Relaxed surfaces of BaCu2O4 (Cmmm)

Miller indices refer to the conventional cell with roughly a = 5.5 Å, b = 6.9 Å, c = 5.8 Å. A slab's termination, or an adsorbate's site, needn't be the most stable one. Unless it was free, the lattice is the bulk crystal's, which may come from another functional.

A (021) slab (4 Ba, 8 Cu and 16 O atoms), relaxed in r2SCAN:
28
Lattice="5.3461 0 0 -2.6731 6.7787 0 0 0 26.1474" pbc="T T F"
O -1.332 5.986 8.159
O 1.332 5.986 8.159
Cu 0 0.315 8.635
Cu 2.673 0.36 8.555
Ba 0 3.79 8.687
O 1.337 1.483 9.068
O 4.009 1.483 9.068
O -1.329 4.171 11.019
O 1.329 4.171 11.019
Ba 2.673 1.844 11.532
Cu 2.673 5.279 11.54
Cu 0 5.214 11.681
O -1.342 6.317 12.201
O 1.342 6.317 12.201
O 1.342 2.315 13.946
O 4.004 2.315 13.946
Cu 0 3.419 14.467
Ba 0 0.01 14.615
Cu 2.673 3.354 14.608
O -1.329 4.461 15.128
O 1.329 4.461 15.128
O 1.336 0.371 17.079
O 4.01 0.371 17.079
Cu 2.673 1.539 17.512
Ba 0 4.843 17.46
Cu 0 1.494 17.592
O 1.332 2.647 17.988
O 4.015 2.647 17.988
